Relaxed point defects in Ca3SiO (Pnma)

Each is one defect in a periodic cell, named by the atoms that it adds and removes. Nearby atoms may have rearranged, and its site needn't be the most stable one. Unless it was free, the lattice is the bulk crystal's, which may come from another functional.

N in place of one O atom (Ca120NO39Si40, charge -1), relaxed in r2SCAN:
200
Lattice="13.2755 -9.3962 -6.6563 13.2755 9.3962 -6.6563 6.6377 -9.3962 13.3126" pbc="T T T"
Ca 24.814 -0.189 -11.767
Si 26.518 -2.385 -9.953
O 23.222 -0.001 -9.968
Si 19.943 2.35 -9.97
Ca 23.25 -2.348 -9.746
Ca 18.341 -4.87 -8.407
Ca 18.338 0.168 -8.405
Ca 18.333 4.538 -8.398
Ca 21.661 -4.866 -8.235
Ca 21.659 0.17 -8.231
Ca 19.923 -2.348 -6.893
Ca 26.562 -2.35 -6.883
Si 16.673 -7.018 -6.664
O 13.274 -4.679 -6.655
O 19.92 -4.693 -6.657
O 13.276 0 -6.656
O 19.912 0 -6.654
Si 16.632 2.344 -6.662
O 13.277 4.68 -6.658
O 26.551 -4.702 -6.65
Si 16.558 -2.343 -6.646
Si 23.192 -2.349 -6.64
Ca 13.261 -7.076 -6.389
Ca 19.902 -7.046 -6.419
Ca 13.264 2.348 -6.416
Ca 19.902 2.349 -6.42
Ca 11.53 -4.529 -5.079
Ca 18.165 -4.532 -5.084
Ca 24.808 -4.534 -5.076
Ca 11.53 -0.17 -5.079
Ca 18.167 -0.166 -5.078
Ca 11.533 4.876 -5.084
Ca 14.82 -9.586 -4.917
Ca 14.844 -4.53 -4.904
Ca 21.487 -4.526 -4.907
Ca 28.131 -4.532 -4.91
Ca 14.848 -0.17 -4.906
Ca 21.484 -0.168 -4.904
Ca 14.851 4.876 -4.914
Ca 9.953 -7.052 -3.567
Ca 16.576 -7.051 -3.572
Ca 23.219 -7.048 -3.566
Ca 29.86 -7.049 -3.565
Ca 9.948 2.351 -3.57
Ca 16.577 2.351 -3.564
O 16.61 -9.396 -3.317
Si 13.318 -7.024 -3.271
Si 19.957 -7.047 -3.316
Si 26.58 -7.045 -3.325
O 9.956 -4.696 -3.326
O 16.596 -4.696 -3.329
O 23.232 -4.698 -3.329
Si 13.237 -2.343 -3.335
Si 19.876 -2.348 -3.334
O 9.956 0 -3.329
O 16.594 0 -3.329
Si 6.68 2.35 -3.325
Si 13.31 2.343 -3.319
Si 19.948 2.349 -3.317
O 9.958 4.697 -3.327
O 16.596 4.697 -3.329
Ca 16.605 -2.35 -3.093
Ca 9.965 -2.349 -3.094
Ca 23.247 -2.348 -3.095
Ca 11.708 -9.229 -1.758
Ca 18.343 -9.224 -1.752
Ca 24.981 -9.225 -1.751
Ca 18.34 -4.871 -1.754
Ca 5.059 0.172 -1.751
Ca 11.701 0.168 -1.751
Ca 11.706 4.531 -1.752
Ca 11.701 -4.861 -1.746
Ca 24.972 -4.867 -1.746
Ca 18.338 0.166 -1.748
Ca 15.021 -9.228 -1.582
Ca 21.661 -9.229 -1.576
Ca 28.304 -9.224 -1.574
Ca 8.38 -4.871 -1.584
Ca 15.021 -4.867 -1.577
Ca 21.657 -4.866 -1.581
Ca 28.289 -4.862 -1.583
Ca 8.38 0.17 -1.58
Ca 15.019 0.167 -1.58
Ca 21.66 0.163 -1.575
Ca 15.012 4.539 -1.586
Ca 19.922 -11.744 -0.234
Ca 6.643 -2.35 -0.239
Ca 19.923 -2.351 -0.227
Ca 13.286 -2.348 -0.237
Si 16.564 -11.746 0.014
Si 23.196 -11.743 0.008
O 13.276 -9.396 0.003
O 19.916 -9.396 0.001
O 26.549 -9.396 0
Si 9.989 -7.046 -0.001
Si 16.637 -7.048 -0.003
Si 23.27 -7.047 -0.007
Si 29.865 -7.016 0.001
O 6.645 -4.702 0.001
O 13.276 -4.692 0.007
O 19.913 -4.704 -0.008
O 26.544 -4.693 -0.001
Si 3.324 -2.379 -0.001
Si 9.919 -2.348 0.006
Si 16.552 -2.348 0.002
Si 23.2 -2.349 0.001
N 0 0 0
O 6.64 0 -0.001
O 13.274 0 -0.002
O 19.913 0 -0.004
Si 9.993 2.348 -0.009
Si 16.625 2.351 -0.015
Ca 13.266 -7.044 0.226
Ca 19.903 -7.048 0.237
Ca 26.546 -7.045 0.238
Ca 13.267 2.349 0.234
Ca 18.177 -13.935 1.586
Ca 11.529 -9.558 1.575
Ca 18.17 -9.562 1.58
Ca 24.809 -9.566 1.58
Ca 4.9 -4.533 1.583
Ca 11.533 -4.529 1.581
Ca 18.168 -4.528 1.576
Ca 24.809 -4.524 1.584
Ca 4.885 -0.171 1.573
Ca 11.528 -0.167 1.575
Ca 18.167 -0.167 1.582
Ca 14.851 -9.561 1.748
Ca 8.217 -4.528 1.745
Ca 21.488 -4.534 1.746
Ca 21.483 -13.927 1.751
Ca 21.488 -9.564 1.751
Ca 28.13 -9.567 1.751
Ca 14.849 -4.525 1.754
Ca 8.208 -0.17 1.75
Ca 14.846 -0.171 1.751
Ca 21.481 -0.166 1.757
Ca 9.942 -7.047 3.095
Ca 16.584 -7.045 3.093
Ca 23.225 -7.046 3.093
O 16.593 -14.093 3.328
O 23.232 -14.092 3.327
Si 13.241 -11.744 3.317
Si 19.879 -11.738 3.319
Si 26.51 -11.745 3.324
O 9.957 -9.396 3.328
O 16.595 -9.395 3.328
O 23.233 -9.396 3.328
Si 19.952 -7.052 3.334
Si 13.313 -7.047 3.333
O 9.957 -4.697 3.328
O 16.593 -4.699 3.328
O 23.233 -4.699 3.326
Si 6.609 -2.351 3.324
Si 19.871 -2.371 3.271
Si 13.232 -2.349 3.316
O 9.957 0 3.328
O 16.579 0.001 3.317
Ca 16.612 -11.746 3.563
Ca 23.241 -11.747 3.57
Ca 3.329 -2.346 3.564
Ca 9.97 -2.348 3.565
Ca 16.614 -2.344 3.572
Ca 23.236 -2.344 3.567
Ca 18.338 -14.271 4.913
Ca 11.705 -9.227 4.903
Ca 18.341 -9.225 4.906
Ca 5.058 -4.864 4.91
Ca 11.702 -4.869 4.906
Ca 18.345 -4.865 4.903
Ca 18.369 0.191 4.917
Ca 21.656 -14.272 5.084
Ca 15.022 -9.229 5.077
Ca 21.659 -9.225 5.079
Ca 8.381 -4.861 5.075
Ca 15.024 -4.863 5.084
Ca 21.659 -4.866 5.079
Ca 13.287 -11.744 6.42
Ca 19.924 -11.743 6.415
Ca 13.288 -2.35 6.418
Ca 19.928 -2.319 6.389
Si 16.631 -7.053 6.645
Si 9.997 -7.046 6.639
O 6.638 -4.693 6.649
Si 16.557 -11.739 6.661
O 13.277 -9.396 6.654
O 13.269 -4.702 6.656
Si 16.516 -2.378 6.663
Ca 6.627 -7.045 6.883
Ca 13.266 -7.047 6.892
Ca 11.53 -9.565 8.231
Ca 11.528 -4.529 8.234
Ca 14.856 -13.933 8.398
Ca 14.851 -9.563 8.404
Ca 14.849 -4.525 8.406
Ca 9.939 -7.048 9.745
Si 13.246 -11.745 9.97
O 9.967 -9.394 9.968
Si 6.671 -7.01 9.952
Ca 8.375 -9.206 11.767
